Relaxed structures from a DFT study of F at the Σ5 (310)[001] symmetric tilt grain boundary in fcc Ir

They can include metastable forms and reference structures, such as a clean host or a free molecule. Learned potentials proposed many of the starting structures, and made any amorphous part.

A slab (FIr175), relaxed in r2SCAN with the first 24 atoms held:
176
Lattice="7.69 6.0794 0 -7.69 6.0794 0 0 0 39.18" pbc="T T F"
Ir -0.961 1.838 17.777
Ir -4.806 7.916 17.777
Ir -0.96 7.917 17.777
Ir 2.884 7.917 17.777
Ir -2.883 3.642 18.5
Ir 0.962 3.641 18.5
Ir -2.883 9.721 18.5
Ir 0.962 9.721 18.5
Ir -4.806 5.579 18.999
Ir -0.961 5.579 18.999
Ir 2.884 5.579 18.999
Ir 6.73 5.579 18.999
Ir -0.961 2.539 20.18
Ir 2.884 2.539 20.18
Ir -0.96 8.618 20.18
Ir 2.884 8.618 20.18
Ir -6.728 6.681 20.678
Ir -2.883 6.681 20.678
Ir 0.962 6.681 20.678
Ir 4.807 6.681 20.678
Ir -4.806 4.878 21.401
Ir -0.961 4.878 21.401
Ir 2.884 4.877 21.401
Ir -0.96 10.957 21.401
Ir -2.888 3.673 6.49
Ir 0.957 3.673 6.49
Ir -2.888 9.752 6.49
Ir 0.957 9.752 6.49
Ir -4.81 5.446 7.029
Ir -0.965 5.446 7.029
Ir 2.88 5.446 7.029
Ir 6.725 5.446 7.029
Ir 0.959 1.214 7.559
Ir -2.886 7.294 7.559
Ir 0.959 7.294 7.559
Ir 4.804 7.294 7.559
Ir -0.965 3.027 8.088
Ir 2.88 3.027 8.088
Ir -0.965 9.106 8.088
Ir 2.88 9.106 8.088
Ir -2.885 4.9 8.759
Ir 0.96 4.9 8.759
Ir 4.805 4.9 8.759
Ir 0.96 10.98 8.759
Ir -4.807 6.737 9.355
Ir -0.962 6.737 9.355
Ir 2.883 6.737 9.355
Ir 6.728 6.737 9.355
Ir -2.885 2.44 9.96
Ir 0.96 2.44 9.96
Ir -2.885 8.52 9.96
Ir 0.96 8.52 9.96
Ir -4.807 4.263 10.563
Ir -0.962 4.263 10.563
Ir 2.883 4.263 10.563
Ir -0.962 10.342 10.563
Ir -6.73 6.093 11.166
Ir -2.885 6.093 11.166
Ir 0.96 6.093 11.166
Ir 4.805 6.093 11.166
Ir -0.963 1.834 11.796
Ir -4.808 7.913 11.796
Ir -0.963 7.913 11.796
Ir 2.882 7.913 11.796
Ir -2.885 3.656 12.393
Ir 0.96 3.656 12.393
Ir -2.885 9.735 12.393
Ir 0.96 9.735 12.393
Ir -4.806 5.466 12.983
Ir -0.961 5.466 12.983
Ir 2.884 5.466 12.983
Ir 6.728 5.466 12.983
Ir 0.96 1.23 13.615
Ir -2.885 7.309 13.616
Ir 0.96 7.31 13.615
Ir 4.805 7.309 13.616
Ir -0.962 3.044 14.23
Ir 2.883 3.044 14.23
Ir -0.962 9.124 14.23
Ir 2.883 9.124 14.23
Ir -2.885 4.872 14.826
Ir 0.96 4.872 14.826
Ir 4.805 4.873 14.827
Ir 0.96 10.952 14.826
Ir -4.806 6.686 15.397
Ir -0.961 6.686 15.397
Ir 2.884 6.686 15.398
Ir 6.729 6.686 15.397
Ir -2.884 2.422 16.051
Ir 0.961 2.422 16.051
Ir -2.884 8.502 16.051
Ir 0.961 8.502 16.051
Ir -4.805 4.273 16.672
Ir -0.96 4.273 16.672
Ir 2.885 4.273 16.672
Ir -0.961 10.353 16.672
Ir -6.728 6.066 17.274
Ir -2.884 6.066 17.274
Ir 0.961 6.066 17.274
Ir 4.807 6.067 17.275
Ir -2.883 3.025 21.904
Ir 0.962 3.026 21.905
Ir -2.883 9.106 21.909
Ir 0.961 9.106 21.904
Ir -0.962 1.233 22.506
Ir -4.806 7.313 22.505
Ir -0.959 7.313 22.504
Ir 2.885 7.312 22.505
Ir -6.73 5.463 23.126
Ir -2.884 5.462 23.125
Ir 0.962 5.459 23.134
Ir 4.806 5.457 23.136
Ir -0.96 3.647 23.779
Ir 2.882 3.646 23.782
Ir -0.96 9.725 23.782
Ir 2.883 9.725 23.779
Ir 0.961 1.831 24.349
Ir -2.884 7.913 24.35
Ir 0.959 7.912 24.352
Ir 4.803 7.91 24.354
Ir -4.806 6.085 24.947
Ir -0.963 6.086 24.947
Ir 2.885 6.084 24.947
Ir 6.727 6.083 24.948
Ir -2.884 4.271 25.557
Ir 0.96 4.267 25.564
Ir 4.805 4.263 25.587
Ir 0.961 10.348 25.559
Ir -0.964 2.424 26.192
Ir 2.887 2.425 26.197
Ir -0.962 8.506 26.199
Ir 2.884 8.505 26.192
Ir -6.727 6.7 26.778
Ir -2.887 6.699 26.785
Ir 0.958 6.697 26.781
Ir 4.806 6.694 26.782
Ir -4.806 4.872 27.377
Ir -0.968 4.876 27.384
Ir 2.875 4.875 27.407
Ir -0.949 10.953 27.402
Ir -2.883 3.054 28.003
Ir 0.961 3.059 27.981
Ir -2.886 9.131 28.013
Ir 0.957 9.132 28.008
Ir -0.95 1.225 28.609
Ir -4.806 7.302 28.619
Ir -0.972 7.297 28.623
Ir 2.879 7.3 28.611
Ir -6.723 5.481 29.21
Ir -2.895 5.493 29.242
Ir 0.954 5.484 29.208
Ir 4.817 5.485 29.228
Ir -0.956 3.692 29.811
Ir 2.874 3.681 29.831
Ir -0.969 9.763 29.829
Ir 2.891 9.775 29.808
Ir 0.955 1.856 30.429
Ir 0.965 7.947 30.407
Ir 4.804 7.921 30.402
Ir -2.886 7.899 30.477
Ir -4.806 6.091 31.078
Ir -1.003 6.08 31.086
Ir 2.887 6.051 31.085
Ir 6.753 6.07 31.091
Ir -2.883 4.214 31.555
Ir 4.8 4.217 31.624
Ir 0.926 4.273 31.616
Ir 0.988 10.318 31.595
Ir -0.965 2.405 32.136
Ir 2.86 2.417 32.123
Ir -0.939 8.491 32.131
Ir 2.886 8.475 32.133
Ir 0.931 6.707 32.661
Ir 4.806 6.699 32.678
Ir -6.694 6.705 32.755
F -6.712 6.407 34.621

A slab (FIr175), relaxed in r2SCAN with the first 24 atoms held:
176
Lattice="7.69 6.0794 0 -7.69 6.0794 0 0 0 39.18" pbc="T T F"
Ir -0.961 1.838 17.777
Ir -4.806 7.916 17.777
Ir -0.96 7.917 17.777
Ir 2.884 7.917 17.777
Ir -2.883 3.642 18.5
Ir 0.962 3.641 18.5
Ir -2.883 9.721 18.5
Ir 0.962 9.721 18.5
Ir -4.806 5.579 18.999
Ir -0.961 5.579 18.999
Ir 2.884 5.579 18.999
Ir 6.73 5.579 18.999
Ir -0.961 2.539 20.18
Ir 2.884 2.539 20.18
Ir -0.96 8.618 20.18
Ir 2.884 8.618 20.18
Ir -6.728 6.681 20.678
Ir -2.883 6.681 20.678
Ir 0.962 6.681 20.678
Ir 4.807 6.681 20.678
Ir -4.806 4.878 21.401
Ir -0.961 4.878 21.401
Ir 2.884 4.877 21.401
Ir -0.96 10.957 21.401
Ir -2.888 3.673 6.49
Ir 0.957 3.672 6.49
Ir -2.888 9.752 6.49
Ir 0.957 9.752 6.49
Ir -4.81 5.446 7.03
Ir -0.965 5.446 7.03
Ir 2.88 5.446 7.03
Ir 6.725 5.446 7.03
Ir 0.959 1.214 7.559
Ir -2.886 7.293 7.559
Ir 0.959 7.293 7.559
Ir 4.804 7.293 7.559
Ir -0.965 3.027 8.089
Ir 2.88 3.027 8.088
Ir -0.965 9.106 8.089
Ir 2.88 9.106 8.088
Ir -2.885 4.9 8.76
Ir 0.96 4.9 8.76
Ir 4.805 4.9 8.76
Ir 0.96 10.979 8.76
Ir -4.807 6.737 9.355
Ir -0.962 6.737 9.355
Ir 2.883 6.737 9.355
Ir 6.728 6.737 9.355
Ir -2.885 2.44 9.961
Ir 0.96 2.44 9.961
Ir -2.885 8.519 9.961
Ir 0.96 8.52 9.961
Ir -4.807 4.262 10.563
Ir -0.962 4.262 10.563
Ir 2.883 4.262 10.563
Ir -0.962 10.342 10.563
Ir -6.73 6.092 11.167
Ir -2.885 6.092 11.167
Ir 0.96 6.093 11.167
Ir 4.805 6.093 11.167
Ir -0.963 1.833 11.796
Ir -4.808 7.913 11.796
Ir -0.963 7.913 11.796
Ir 2.882 7.913 11.796
Ir -2.885 3.655 12.393
Ir 0.96 3.655 12.393
Ir -2.885 9.735 12.393
Ir 0.96 9.735 12.393
Ir -4.807 5.466 12.983
Ir -0.962 5.466 12.983
Ir 2.884 5.466 12.983
Ir 6.728 5.466 12.984
Ir 0.96 1.23 13.616
Ir -2.885 7.309 13.616
Ir 0.96 7.309 13.616
Ir 4.805 7.309 13.616
Ir -0.962 3.044 14.23
Ir 2.883 3.044 14.23
Ir -0.962 9.124 14.23
Ir 2.883 9.124 14.23
Ir -2.885 4.872 14.826
Ir 0.96 4.872 14.826
Ir 4.805 4.872 14.827
Ir 0.96 10.952 14.827
Ir -4.806 6.686 15.398
Ir -0.961 6.686 15.398
Ir 2.884 6.686 15.398
Ir 6.729 6.686 15.398
Ir -2.884 2.422 16.051
Ir 0.961 2.422 16.051
Ir -2.884 8.502 16.051
Ir 0.961 8.502 16.051
Ir -4.806 4.273 16.672
Ir -0.961 4.273 16.672
Ir 2.884 4.273 16.672
Ir -0.96 10.353 16.672
Ir -6.728 6.066 17.275
Ir -2.884 6.066 17.275
Ir 0.961 6.066 17.274
Ir 4.806 6.066 17.275
Ir -2.883 3.023 21.909
Ir 0.961 3.026 21.903
Ir -2.883 9.107 21.902
Ir 0.962 9.107 21.903
Ir -0.959 1.229 22.512
Ir -4.806 7.314 22.505
Ir -0.96 7.313 22.505
Ir 2.883 7.313 22.505
Ir -6.726 5.46 23.128
Ir -2.883 5.463 23.125
Ir 0.96 5.464 23.124
Ir 4.803 5.46 23.128
Ir -0.959 3.645 23.779
Ir 2.884 3.645 23.78
Ir -0.962 9.727 23.78
Ir 2.883 9.725 23.782
Ir 0.961 1.83 24.348
Ir 4.806 7.911 24.35
Ir -2.883 7.913 24.35
Ir 0.958 7.912 24.352
Ir -4.802 6.083 24.943
Ir -0.961 6.085 24.948
Ir 2.879 6.082 24.946
Ir 6.727 6.08 24.965
Ir -2.882 4.27 25.557
Ir 0.961 4.27 25.561
Ir 4.804 4.269 25.564
Ir 0.962 10.349 25.562
Ir -0.961 2.424 26.185
Ir 2.889 2.427 26.189
Ir -0.962 8.502 26.202
Ir 2.877 8.506 26.195
Ir -6.717 6.699 26.796
Ir -2.881 6.695 26.784
Ir 0.96 6.694 26.788
Ir 4.792 6.7 26.786
Ir -4.807 4.869 27.378
Ir -0.96 4.875 27.38
Ir 2.887 4.867 27.385
Ir -0.968 10.949 27.375
Ir -2.887 3.057 28.003
Ir 0.96 3.055 27.999
Ir -2.877 9.128 28.021
Ir 0.95 9.124 28.02
Ir -0.964 1.228 28.604
Ir -4.807 7.303 28.596
Ir -0.96 7.304 28.649
Ir 2.888 7.3 28.603
Ir -6.732 5.473 29.202
Ir -2.877 5.485 29.217
Ir 0.96 5.482 29.223
Ir 4.812 5.455 29.243
Ir -0.961 3.693 29.81
Ir 2.895 3.689 29.82
Ir 2.886 9.765 29.799
Ir -0.959 9.738 29.858
Ir 0.947 1.848 30.387
Ir 4.823 7.933 30.395
Ir -2.868 7.927 30.451
Ir 0.919 7.942 30.474
Ir 6.726 6.043 31.071
Ir -4.819 6.053 31.072
Ir -0.962 6.088 31.089
Ir 2.907 6.064 31.073
Ir -2.878 4.238 31.612
Ir 0.954 4.232 31.615
Ir 4.739 4.271 31.64
Ir 1.014 10.354 31.571
Ir -0.957 2.402 32.134
Ir 2.855 2.375 32.118
Ir 2.873 8.479 32.12
Ir -2.929 6.646 32.649
Ir 1.01 6.635 32.647
Ir -6.734 6.713 32.68
Ir 4.809 6.78 32.699
F -2.005 9.607 33.206
